Relaxed structures: Mg3Ta on amorphous HfSiO4

The learned potential PET-MAD made the oxide and the electrode by melting and quenching. DFT then relaxed the atoms toward forces of 0.1 eV/Å.

A periodic stack of oxide and electrode (Hf19Mg41O76Si19Ta14), relaxed in r2SCAN:
169
Lattice="10.5 0 0 0 10.5 0 0 0 26.8328" pbc="T T T"
O 6.981 2.389 0.279
O 7.793 7.702 0.36
O 2.635 9.69 0.4
Si 10.395 2.141 0.737
O 5.69 9.558 0.722
Hf 9.849 8.715 0.777
O 6.397 5.172 1.041
O 0.312 7.019 1.125
O 4.481 7.003 1.097
O 1.364 1.787 1.263
Si 6.946 8.732 1.314
Hf 6.168 1.036 1.511
O 8.089 9.929 1.475
O 3.765 4.409 1.654
Si 4.898 5.588 1.696
O 4.135 1.149 1.774
O 9.281 2.258 1.962
Hf 7.636 3.801 2.039
O 9.086 5.129 1.982
Hf 2.21 0.072 2.102
O 0.163 9.988 2.182
Si 10.111 6.299 2.385
O 5.801 2.897 2.534
Hf 3.876 2.822 2.842
O 9.216 7.645 2.811
O 6.702 8.185 2.827
Hf 9.146 0.457 3.277
O 7.206 1.07 3.268
O 5.215 5.717 3.293
O 2.818 9.094 3.274
O 0.561 5.91 3.615
O 2.444 1.443 3.775
Si 7.982 8.002 3.826
O 7.471 4.075 4.111
O 8.431 9.389 4.527
O 10.157 1.125 4.803
O 4.538 2.125 4.83
Si 4.605 6.047 4.752
O 7.81 6.731 4.775
Si 3.168 8.677 4.788
Mg 6.572 2.147 4.921
O 3.196 5.259 4.937
O 4.439 7.652 4.924
Si 3.245 1.175 5.201
Si 7.297 5.26 5.231
Hf 1.388 5.967 5.369
O 1.924 7.856 5.456
O 3.574 10.106 5.498
O 5.758 5.425 5.726
O 0.244 4.043 5.751
O 2.294 1.669 6.431
Hf 0.29 2.046 6.411
O 8.189 4.86 6.513
Mg 8.412 10.139 6.562
Si 9.751 4.725 6.9
O 10.433 6.208 6.913
O 9.81 3.526 7.993
Mg 10.041 7.807 8.048
Mg 8.018 2.205 8.175
Mg 2.705 1.424 8.652
Mg 4.253 9.276 9.033
Mg 10.349 0.113 9.092
Mg 3.037 4.511 9.218
Mg 5.441 6.514 9.361
Mg 7.41 9.067 9.463
Mg 0.34 3.167 9.753
Mg 2.316 7.192 10.129
Mg 5.826 3.363 10.243
Mg 10.057 7.685 11.086
Ta 2.121 10.24 11.071
Mg 8.341 1.268 11.196
Mg 5.206 0.537 11.347
Ta 2.996 2.448 11.457
Mg 4.008 5.272 11.898
Mg 8.819 4.042 12.195
Mg 7.157 6.438 12.197
Mg 4.689 8.34 12.243
Ta 1.173 4.935 12.294
Ta 0.533 2.017 12.457
Mg 7.813 9.298 12.684
Ta 1.927 7.702 13.005
Ta 0.137 9.85 13.236
Mg 5.732 2.882 13.329
Ta 2.862 0.198 13.492
Ta 9.994 6.773 13.789
Ta 2.716 3.139 14.131
Ta 8.777 1.679 14.161
Mg 5.905 0.107 14.405
Mg 4.955 5.835 14.435
Ta -0.001 3.945 14.564
Mg 7.369 7.571 15.088
Mg 7.7 4.479 15.168
Ta 0.887 1.136 15.271
Mg 2.087 5.824 15.272
Mg 4.016 8.53 15.311
Mg 1.129 8.611 15.798
Mg 9.017 9.982 15.974
Mg 3.659 1.104 16.302
Mg 6.801 1.747 16.675
Mg 4.515 3.938 16.726
Ta 9.535 2.531 16.884
Mg 10.087 5.614 16.899
Ta 1.582 3.262 16.96
Mg 5.429 6.8 17.309
Mg 1.225 0.58 18.067
Mg 7.339 4.547 18.409
Mg 2.647 5.87 18.373
O 6.829 6.647 18.796
Mg 8.983 0.135 19.055
Mg 3.172 2.88 19.379
Mg 10.382 3.238 19.644
O 7.485 9.419 19.636
Si 7.261 7.809 19.84
O 4.663 0.112 20.123
O 6.485 4.372 20.399
O 3.066 6.324 20.418
Hf 5.127 6.017 20.496
O 8.563 7.217 20.625
O 10.235 9.345 20.554
O 5.919 7.859 20.788
O 6.735 1.702 21.023
O 8.85 3.268 21.03
Si 3.611 0.618 21.223
Si 9.864 7.928 21.238
Hf 6.346 10.276 21.177
O 2.219 10.371 21.168
O 3.366 2.246 21.341
Si 7.206 3.23 21.3
O 0.583 6.893 21.269
O 1.615 4.493 21.627
Si 1.954 6.072 21.59
O 0.627 1.899 21.966
Hf 0.514 10.339 22.225
O 4.953 5.645 22.366
O 4.614 0.224 22.552
Hf 9.345 2.377 22.812
O 9.584 8.473 22.807
O 7.049 9.34 22.818
Hf 2.097 3.033 22.92
O 7.276 3.315 22.954
O 2.458 6.54 23.07
O 1.556 9.113 23.557
Si 8.183 8.678 23.72
O 2.785 1.283 24.043
O 0.15 3.504 24.045
Si 4.312 0.681 24.107
O 3.242 4.013 24.139
Hf 4.215 5.679 24.189
O 0.184 0.594 24.278
O 7.965 7.209 24.328
O 5.433 1.668 24.663
O 8.461 1.795 24.658
Hf 1.4 7.378 24.696
Hf 6.819 3.006 25.03
O 8.479 9.679 25.008
O 5.828 4.732 25.121
O 4.076 9.909 25.066
Si 9.342 0.535 25.159
Si 10.07 4.387 25.339
O 0.168 5.854 25.272
O 5.449 7.264 25.271
Hf 1.919 10.129 25.307
O 8.401 4.529 25.435
O 2.995 6.604 25.609
Hf 7.086 6.26 25.791
O 0.322 8.821 25.929
Hf 3.995 8.225 26.39
O 9.853 0.81 26.687
O 10.4 3.464 26.656

A periodic stack of oxide and electrode (Hf19Mg41O76Si19Ta14), relaxed in r2SCAN:
169
Lattice="10.5 0 0 0 10.5 0 0 0 27.0581" pbc="T T T"
Hf 9.884 4.403 0.07
O 1.376 4.204 0.394
O 3.913 5.074 0.354
O 5.103 0.541 0.494
O 8.795 0.693 0.452
O 1.802 7.293 0.452
O 2.5 10.268 0.507
O 3.404 2.474 0.812
Si 2.849 4.029 0.974
O 7.412 8.465 1.035
Hf 5.643 9.162 1.241
Hf 1.187 9.096 1.316
O 9.751 2.826 1.603
Hf 8.581 7.029 1.661
Si 9.521 1.241 1.798
O 9.592 5.228 2.011
O 0.406 0.458 2.124
Hf 4.921 1.816 2.107
O 5.897 3.479 2.165
O 6.993 5.995 2.361
O 2.937 4.25 2.575
O 9.998 8.298 2.611
O 6.235 0.264 2.729
O 4.702 8.232 2.698
Si 6.508 4.657 3.14
O 8.601 1.221 3.168
O 2.406 9.354 3.233
Hf 9.69 3.889 3.494
O 3.702 1.475 3.612
O 1.086 2.723 3.783
O 7.792 3.972 3.833
Si 7.407 0.297 3.87
Si 2.03 4.092 3.878
Si 3.769 8.673 3.927
Hf 1.699 0.702 3.978
O 0.897 5.256 3.969
O 8.126 9.354 4.119
Si 9.69 8.845 4.167
O 5.394 4.952 4.293
O 0.167 10.025 4.673
O 3.312 7.446 4.905
O 4.503 9.722 4.875
O 9.734 7.494 5.05
O 2.963 4.16 5.159
O 6.78 0.85 5.26
O 9.815 4.196 5.571
Si 4.532 4.422 5.557
Hf 4.511 1.016 5.727
O 2.405 0.921 5.812
Hf 0.157 5.986 5.859
O 5.001 2.994 6.13
Si 3.381 6.968 6.455
O 4.414 5.7 6.599
O 1.872 6.442 6.81
Mg 7.806 0.664 7.017
Mg 1.224 0.693 7.402
Mg 9.659 3.435 7.406
O 4.56 0.205 7.546
O 3.782 8.112 7.569
Si 3.406 9.706 8.305
Mg 8.637 6.197 8.383
Mg 1.105 5.862 8.767
Mg 6.913 3.126 8.883
Mg 10.376 8.721 8.958
Mg 9.529 1.035 9.477
Mg 1.256 2.788 9.508
Mg 3.892 4.116 9.486
Mg 3.781 7.358 9.587
Mg 4.787 1.094 9.825
Mg 6.327 5.984 10.185
Mg 7.389 9.052 10.23
Ta 2.029 10.414 10.279
Mg 8.876 3.881 10.926
Mg 9.237 6.911 11.223
Ta 1.509 7.909 11.315
Mg 1.251 4.889 11.447
Ta 5.704 3.378 11.57
Mg 7.763 1.186 11.706
Ta 9.986 9.769 11.757
Ta 3.04 2.483 11.928
Mg 4.387 8.614 12.043
Ta 3.986 5.529 12.105
Ta 0.436 1.977 12.401
Mg 7.105 5.651 12.879
Mg 5.138 0.904 13.111
Ta 1.837 10.075 13.137
Mg 7.341 8.846 13.485
Mg 10.026 4.956 13.574
Ta 2.3 7.129 13.815
Ta 10.176 7.928 13.866
Mg 7.843 2.946 14.004
Ta 5.04 3.784 14.134
Ta 2.421 4.273 14.077
Mg 9.773 0.335 14.534
Ta 2.497 1.634 14.638
Mg 5.102 6.667 14.621
Mg 4.126 9.396 14.967
Mg 0.092 3.057 15.637
Mg 8.026 5.919 15.563
Ta 1.3 9.062 15.787
Mg 5.504 1.518 16.001
Mg 0.573 6.145 16.101
Mg 9.111 8.578 16.622
Mg 3.056 3.608 16.838
Mg 3.262 7.003 16.875
Mg 6.159 8.225 17.019
Mg 5.702 5.032 17.229
Mg 8.004 3.041 17.267
Mg 3.174 0.27 17.449
Mg 0.161 0.822 17.704
Mg 1.19 8.597 18.607
Mg 5.23 2.508 18.857
O 0.303 1.115 20.025
O 0.816 9.118 20.482
O 10.204 3.819 20.664
O 4.852 2.81 20.855
O 9.91 6.484 20.944
Si 0.489 2.47 21.017
O 7.709 4.851 20.955
O 2.115 2.638 21.121
Si 9.267 5.036 21.314
Si 0.214 10.474 21.308
Si 3.581 2.272 21.746
Hf 5.967 4.366 21.745
O 9.383 9.561 21.791
O 4.692 5.784 22.024
Hf 0.464 7.768 22.016
O 3.693 0.706 22.108
O 10.272 1.571 22.229
O 2.508 8.121 22.284
O 1.203 10.317 22.68
O 1.332 5.898 22.845
O 9.422 4.903 22.94
O 3.814 3.179 23.089
Hf 3.302 6.522 23.196
O 6.954 0.126 23.255
O 7.271 7.663 23.432
Hf 3.152 9.796 23.369
O 0.948 3.355 23.521
O 6.618 4.097 23.547
Hf 8.446 9.282 23.483
Si 0.359 4.83 23.684
O 4.613 8.144 23.823
O 10.124 8.003 23.898
Hf 0.68 1.478 24.216
Si 6.078 7.81 24.512
Si 6.297 0.224 24.718
O 4.682 0.346 24.749
Si 3.556 3.492 24.669
O 3.378 5.115 24.737
O 9.418 0.164 24.762
O 2.128 0.102 24.896
O 2.294 7.458 24.944
O 0.205 5.301 25.227
O 2.437 2.486 25.285
O 6.641 9.182 25.313
Hf 6.386 4.452 25.43
O 5.857 6.432 25.364
O 4.88 3.121 25.547
O 7.2 1.296 25.579
O 9.933 2.325 25.743
Hf 0.367 7.437 25.773
Si 8.796 1.149 25.951
Hf 3.439 0.953 26.376
O 7.976 4.122 26.443
Hf 3.446 6.773 26.5
O 10.494 9.034 26.822
O 4.573 8.257 26.915
O 9.415 6.506 26.962

A periodic stack of oxide and electrode (Hf19Mg41O76Si19Ta14), relaxed in r2SCAN:
169
Lattice="10.5 0 0 0 10.5 0 0 0 26.3379" pbc="T T T"
O 5.137 9.492 0.039
Hf 7.51 1.839 0.373
O 2.916 5.54 0.411
Hf 0.308 2.232 0.557
Hf 9.67 6.663 0.678
O 0.659 8.015 0.939
Si 1.639 9.271 0.898
O 7.528 10.227 0.909
O 8.139 7.567 1.44
O 4.959 7.298 1.478
Si 4.613 8.877 1.47
O 0.837 0.057 1.663
O 9.187 1.887 1.652
O 3.032 9.028 1.73
O 1.619 2.76 1.96
O 7.037 2.975 2.115
O 10.179 5.342 2.084
Hf 3.834 5.859 2.06
O 4.19 3.7 2.195
O 5.534 9.53 2.627
Si 2.959 2.629 2.793
Si 5.741 3.603 2.813
Hf 7.631 8.911 2.762
O 3.742 1.249 2.943
O 5.863 5.226 3.107
O 9.501 9.313 3.183
Si 0.216 10.354 3.25
O 2.655 6.396 3.506
Si 9.945 5.3 3.663
O 7.238 0.404 3.827
Hf 8.389 1.997 3.817
O 10.164 1.188 3.978
O 8.357 5.127 3.95
O 5.669 2.726 4.142
O 7.051 7.459 4.088
O 1.468 9.821 4.101
Hf 5.128 0.491 4.174
O 2.669 3.271 4.258
Si 6.943 5.884 4.273
O 0.1 3.979 4.399
O 0.142 6.582 4.389
Si 1.711 6.619 4.806
O 3.993 9.53 4.825
Si 1.482 3.757 5.248
Si 2.469 9.461 5.317
O 7.894 2.545 5.657
O 6.403 5.233 5.663
O 2.09 7.901 5.685
O 1.957 5.28 5.772
O 4.92 1.326 6.065
Hf 5.906 3.189 6.191
O 1.409 2.757 6.495
O 2.301 10.426 6.608
O 4.124 3.687 6.929
Hf 3.206 1.816 7.201
Mg 3.372 5.473 7.416
Mg 7.552 9.141 7.548
Mg 6.701 6.012 7.617
Mg 8.143 2.062 7.699
Mg 0.498 2.352 8.283
Mg 4.632 8.017 8.305
Mg 1.865 9.976 8.547
Mg 5.783 0.637 9.376
Mg 4.92 3.475 9.588
Mg 9.351 0.032 9.683
Mg 1.969 4.466 9.891
Mg 9.319 5.568 9.891
Mg 1.554 7.391 10.011
Ta 2.799 1.593 10.174
Mg 7.026 7.919 10.276
Mg 3.945 9.354 10.856
Mg 10.473 2.608 11.073
Mg 7.512 3.116 11.053
Mg 4.585 6.01 11.465
Ta 1.218 10.349 11.653
Mg 9.658 8.231 11.975
Ta 5.104 1.706 12.114
Ta 3.08 3.311 12.335
Mg 7.748 6.096 12.484
Mg 8.896 0.669 12.629
Mg 0.453 5.081 12.559
Mg 6.213 9.49 12.664
Mg 2.27 7.721 12.834
Ta 3.223 0.08 13.519
Ta 5.97 4.082 13.561
Ta 0.925 2.027 13.688
Ta 8.668 3.45 13.786
Mg 5.256 7.135 14.226
Ta 0.526 9.792 14.2
Mg 6.702 1.351 14.536
Mg 2.796 5.208 14.578
Ta 3.932 2.479 14.702
Mg 10.435 6.822 14.922
Mg 8.071 8.874 14.924
Ta 7.71 5.683 15.44
Ta 9.45 1.209 15.599
Mg 2.648 8.157 15.678
Mg 4.911 10.025 15.865
Mg 0.1 3.849 15.976
Mg 1.946 0.83 16.249
Ta 5.259 4.727 16.154
Ta 7.67 3.313 16.515
Mg 10.162 9.071 16.961
Mg 6.035 7.497 17.159
Mg 7.396 0.154 17.443
Mg 4.874 2.14 17.499
Mg 2.997 5.387 17.808
Mg 9.053 5.637 17.979
O 1.323 5.829 18.657
Mg 9.047 2.577 18.886
Mg 6.179 4.518 18.886
O 0.321 8.176 19.642
Si 0.611 6.563 19.854
O 9.58 5.928 20.001
O 5.769 9.447 20.221
O 8.469 9.354 20.266
O 2.982 10.425 20.376
O 0.337 0.041 20.708
Si 10.031 9.125 20.734
O 9.063 3.22 20.82
O 1.716 2.326 20.941
O 6.517 4.571 20.874
Si 7.106 8.776 20.945
Si 4.23 9.453 20.867
O 3.821 7.901 20.955
Si 1.758 0.718 21.139
O 7.18 7.181 21.23
O 1.411 6.276 21.273
Hf 8.317 5.247 21.485
O 3.526 4.693 21.64
Hf 1.604 4.119 21.905
O 7.736 1.147 22.081
O 5.276 2.116 22.14
Si 8.672 2.417 22.188
O 9.991 8.365 22.155
Hf 5.252 4.012 22.363
O 4.418 10.071 22.359
O 6.905 9.22 22.533
Hf 3.531 6.78 22.565
O 10.294 4.945 22.688
O 1.793 0.49 22.849
O 10.046 1.924 22.895
O 7.94 3.652 23.044
Hf 6.077 0.604 23.055
O 5.363 5.931 23.115
Hf 0.393 6.926 23.219
O 2.079 8.145 23.243
O 8.25 6.164 23.364
Hf 6.678 7.406 23.517
O 1.756 2.999 23.587
O 2.157 5.573 23.628
Si 0.882 1.613 23.72
O 4.549 8.064 23.924
Hf 3.24 9.588 24.12
O 4.386 3.65 24.356
O 4.355 0.903 24.475
Hf 9.239 4.548 24.672
O 6.953 0.459 24.962
O 10.324 6.539 25.052
O 0.58 1.172 25.213
O 7.206 8.319 25.198
Si 4.364 2.299 25.332
Hf 2.425 4.356 25.265
O 8.727 2.797 25.554
O 0.493 3.997 25.794
O 2.18 9.621 25.758
Si 6.727 9.649 25.937
O 2.939 2.556 26.062
O 5.615 2.366 26.334

A periodic stack of oxide and electrode (Hf19Mg41O76Si19Ta14), relaxed in r2SCAN:
169
Lattice="10.5 0 0 0 10.5 0 0 0 26.5158" pbc="T T T"
O 5.506 6.007 0.039
O 8.978 2.442 0.233
Hf 3.629 5.419 0.212
O 3.137 10.436 0.353
Hf 4.561 1.921 0.53
Si 0.013 2.209 0.674
O 9.608 7.06 0.734
O 6.335 2.791 0.754
O 0.314 0.614 0.862
Si 7.845 3.11 1.179
O 6.836 7.928 1.242
O 8.187 4.666 1.313
O 1.561 5.008 1.302
Hf 0.807 6.8 1.668
O 9.149 9.437 1.808
Si 2.868 9.676 1.771
O 5.665 0.461 1.87
O 1.285 8.978 1.875
O 3.269 2.352 1.963
O 3.961 8.531 2.015
Si 0.034 10.147 2.142
O 0.304 2.822 2.167
Hf 8.176 6.422 2.235
O 3.854 5.299 2.269
O 8.018 2.115 2.568
Hf 2.266 3.759 2.707
Si 6.577 1.316 2.903
O 2.731 0.123 3.072
O 9.997 6.468 3.238
Hf 5.561 8.754 3.231
O 0.067 0.361 3.582
O 7.22 5.317 3.612
O 5.745 2.438 3.686
O 7.488 7.918 3.722
Si 3.725 5.914 3.803
O 2.102 6.432 3.781
O 7.014 0.065 3.903
O 4.816 7.051 4.076
Hf 10.036 2.344 4.218
O 1.175 3.491 4.357
Si 3.25 0.182 4.616
O 3.652 4.462 4.615
O 4.602 9.797 4.61
O 8.961 3.85 4.933
Si 7.772 4.941 5.05
O 3.421 1.717 5.129
Hf 0.536 6.565 5.196
Si 8.218 7.981 5.168
O 9.787 8.459 5.164
Si 7.37 0.22 5.519
O 8.887 0.807 5.528
Hf 5.242 2.805 5.538
O 2.17 9.939 5.615
O 8.381 6.405 5.7
O 0.656 1.754 6.003
O 6.602 4.349 6.036
O 7.401 9.138 6.009
Hf 0.175 10.263 5.971
O 6.332 1.248 6.185
Hf 2.096 3.278 6.235
O 1.164 5.103 6.356
Mg 2.567 8.33 6.872
O 3.986 3.184 7.103
Mg 6.648 4.828 8.021
Ta 1.761 5.758 8.24
Mg 10.34 7.993 8.307
Ta 3.721 4.201 8.786
Mg 4.597 6.938 8.915
Mg 9.986 0.195 9.516
Mg 9.319 5.169 9.453
Mg 1.241 3.309 9.918
Mg 2.266 8.431 10.042
Mg 7.644 8.402 9.984
Mg 7.245 1.882 10.153
Mg 4.27 2.438 11.146
Mg 6.274 4.751 11.066
Mg 3.007 5.662 11.284
Mg 5.265 10.047 11.344
Mg 1.794 0.625 11.573
Mg 9.518 2.564 12.182
Mg 0.059 5.484 12.234
Ta 8.387 10.451 12.499
Mg 0.265 8.506 12.71
Mg 8.004 7.378 12.774
Mg 2.065 3.226 12.922
Ta 6.488 1.8 13.007
Mg 3.097 8.919 13.037
Mg 5.105 6.861 13.219
Mg 4.721 4.067 13.634
Mg 7.727 4.499 13.92
Ta 6.22 9.547 14.021
Ta 4.063 1.018 14.2
Ta 2.307 6.117 14.297
Mg 0.861 0.798 14.467
Mg 10.488 3.801 14.796
Ta 8.381 1.408 14.94
Ta 10 6.719 14.928
Ta 8.927 9.248 15.009
Ta 4.152 8.337 15.575
Ta 1.405 8.394 15.596
Ta 2.922 3.324 15.703
Mg 6.897 7.102 15.681
Mg 5.84 2.847 16.029
Ta 4.183 5.607 16.198
Mg 6.411 10.239 16.69
Mg 8.562 4.685 16.793
Mg 2.987 0.379 16.952
Mg 10.371 0.003 17.225
Mg 1.32 5.641 17.151
Mg 0.558 2.725 17.37
Mg 9.575 7.607 17.655
Mg 8.194 1.962 18.147
Mg 6.135 5.675 18.301
Mg 3.44 7.545 18.345
Mg 3.624 3.612 18.618
Si 1.051 6.782 19.65
O 10.198 7.951 19.659
Mg 0.668 1.58 20.045
O 2.302 7.837 19.995
O 6.665 1.19 20.151
Mg 2.458 9.792 20.154
O 4.358 2.75 20.302
O 8.443 9.694 20.27
Si 9.835 9.053 20.794
O 0.651 5.849 20.949
Si 5.779 2.358 20.965
O 5.905 9.286 21.014
Si 7.149 10.359 20.999
O 1.595 2.91 21.169
O 0.488 10.189 21.169
O 6.827 3.554 21.258
Hf 3.133 1.886 22.056
O 3.16 5.053 22.276
O 9.848 8.403 22.296
O 5.219 1.737 22.394
Hf 1.194 4.607 22.355
O 4.541 7.346 22.427
Si 5.714 8.47 22.424
O 7.621 0.266 22.478
O 7.143 7.804 22.71
Hf 7.211 4.175 23.095
Si 4.21 5.896 23.121
O 2.619 0.157 23.229
O 8.63 5.489 23.259
Hf 0.711 9.792 23.387
O 10.375 3.536 23.494
O 5.566 5.143 23.494
O 5.32 9.609 23.521
O 2.249 2.767 23.691
Hf 8.751 7.336 23.683
O 0.864 6.23 23.884
Hf 6.641 0.837 24.145
O 0.175 0.98 24.112
Si 0.767 2.497 24.337
O 7.284 2.665 24.268
O 2.118 8.556 24.374
O 3.428 6.218 24.577
Si 1.945 6.981 24.774
O 9.9 8.768 24.848
Hf 3.803 9.826 24.899
O 4.839 1.023 25.202
O 7.485 7.523 25.398
O 7.591 10.373 25.593
O 4.924 8.444 25.818
O 0.907 2.729 25.953
O 3.855 3.629 26.223
Si 6.092 7.471 26.327
O 1.997 6.953 26.4
Hf 8.648 8.974 26.424

A periodic stack of oxide and electrode (Hf19Mg41O76Si19Ta14), relaxed in r2SCAN:
169
Lattice="10.5 0 0 0 10.5 0 0 0 27.676" pbc="T T T"
O 3.477 0.452 0.022
O 1.323 9.419 0.137
O 10.19 2.604 0.205
Hf 8.251 5.803 0.166
O 4.37 8.026 0.359
O 6.966 4.332 0.552
Si 5.699 3.47 1.002
O 4.312 4.385 1.108
O 9.344 10.128 1.199
Hf 0.862 6.267 1.57
O 2.968 6.302 1.654
O 7.386 7.107 1.655
Si 1.579 9.52 1.746
Hf 9.915 1.514 1.75
Si 4.504 8.578 1.923
Hf 7.669 9.054 1.863
O 9.399 5.494 1.962
O 5.79 9.579 2.041
O 1.743 4.172 2.227
O 3.098 9.308 2.231
Si 3.205 4.81 2.267
O 0.64 8.312 2.345
O 1.118 0.473 2.365
O 8.059 1.607 2.407
O 5.897 3.004 2.551
O 4.761 7.435 3.023
O 10.47 2.455 3.444
Si 7.318 2.69 3.354
Hf 7.906 6.146 3.499
O 8.149 4.054 3.621
Hf 0.071 4.607 3.635
O 8.648 8.319 3.551
O 3.778 4.812 3.808
O 1.233 6.371 3.777
O 3.348 1.488 3.91
Hf 1.468 1.385 4.307
Hf 0.03 7.898 4.328
O 1.329 9.72 4.623
O 6.821 1.964 4.699
O 9.474 6.142 4.737
O 6.43 6.067 4.784
Hf 4.635 6.702 4.813
O 1.646 3.57 5
Hf 4.904 1.733 5.062
Si 3.065 4.283 5.285
O 4.702 8.384 5.736
O 4.178 3.308 5.918
O 3.172 5.699 6.074
Si 1.268 9.75 6.276
O 4.696 0.413 6.42
O 1.093 0.892 6.397
O 0.126 8.567 6.396
Si 4.288 9.429 6.88
O 2.636 9.322 7.044
Mg 2.628 5.519 8.135
Mg 9.856 7.629 8.088
Mg 1.253 2.057 8.179
O 4.903 9.071 8.301
Mg 6.644 5.688 8.883
Mg 6.756 8.812 9.037
Mg 9.707 4.713 9.241
Mg 3.296 8.66 9.449
Mg 4.484 3.291 9.541
Mg 0.243 9.405 10.356
Ta 1.103 6.641 10.541
Ta 1.744 3.901 10.562
Mg 9.844 2.001 10.736
Ta 8.629 7.033 10.684
Mg 4.152 5.998 10.941
Mg 2.621 0.97 10.975
Mg 5.709 1.098 11.602
Mg 6.974 4.244 11.608
Mg 5.591 8.448 11.714
Mg 8.253 9.709 11.976
Ta 9.865 4.923 12.219
Ta 2.547 8.372 12.168
Ta 3.807 3.423 12.421
Ta 10.247 7.593 12.826
Ta 1.168 2.951 12.944
Mg 0.586 0.019 13.044
Ta 2.302 5.76 13.111
Ta 7.567 6.905 13.327
Mg 8.725 1.921 13.427
Ta 5.32 5.247 13.836
Mg 3.474 0.363 13.873
Ta 4.298 7.716 14.165
Mg 5.907 2.287 14.283
Mg 6.413 9.73 14.45
Mg 8.066 4.393 14.897
Mg 9.24 9.696 15.048
Mg 1.56 8.14 15.054
Mg 3.114 3.1 15.203
Mg 0.57 4.959 15.156
Mg 0.293 1.958 15.66
Mg 9.155 6.983 15.845
Ta 3.464 5.94 15.889
Ta 6.175 6.685 15.964
Mg 7.87 1.67 16.556
Mg 5.649 3.922 16.75
Mg 5.032 0.922 16.936
Mg 3.956 8.634 17.039
Mg 7.082 9.144 17.358
Mg 9.605 4.127 17.651
Mg 1.115 6.73 17.713
Mg 2.255 0.872 17.792
Mg 2.344 4.011 18.018
Mg 7.926 6.424 18.53
Mg 4.8 5.926 18.763
Mg 7.241 3.588 19.401
Mg 4.386 2.587 19.464
O 10 9.264 20.323
O 8.055 7.229 20.446
O 4.902 6.25 20.78
O 1.83 0.845 21.137
Si 9.313 8.027 21.118
O 3.736 2.673 21.448
Hf 6.758 5.872 21.446
Hf 10.481 0.315 21.482
O 7.676 4.007 21.462
O 9.367 1.933 21.629
Hf 3.77 4.757 21.561
O 10.427 6.961 21.585
O 2.022 5.487 21.804
Si 3.013 1.377 22.119
Si 8.951 3.37 22.245
O 10.193 4.379 22.229
Si 0.556 5.733 22.421
O 8.757 8.846 22.441
O 4.127 0.258 22.46
O 5.323 5.147 22.994
O 6.198 8.71 22.972
O 7.714 6.553 23.107
O 0.376 10.225 23.26
Si 7.645 8.127 23.381
O 2.341 1.782 23.55
O 6.839 1.074 23.744
O 8.514 3.16 23.834
Hf 5.393 10.276 23.842
O 3.378 4.054 23.965
O 0.663 6.056 24.002
Si 4.897 4.544 24.452
Si 7.238 2.393 24.583
Si 2.412 2.923 24.678
O 5.923 3.329 24.749
Si 0.754 9.944 24.77
O 7.899 8.56 24.946
O 0.91 3.334 25.005
O 2.337 9.95 25.032
O 0.194 8.48 25.334
O 4.715 0.636 25.572
O 5.39 8.774 25.663
O 10.368 0.376 25.817
O 4.625 5.386 25.793
Hf 0.633 6.507 25.886
O 7.947 2.146 26.001
Hf 9.756 3.022 26.038
O 3.148 2.623 26.102
O 2.586 7.461 26.107
Si 6.857 8.261 26.183
O 9.477 4.983 26.366
Hf 3.493 9.345 26.503
O 6.964 6.736 26.631
Si 4.181 1.575 26.784
Hf 9.815 9.319 27.059
O 1.647 5.43 27.299
Hf 3.542 6.182 27.276
O 7.647 9.119 27.372
O 9.942 7.275 27.534
O 5.339 2.318 27.625
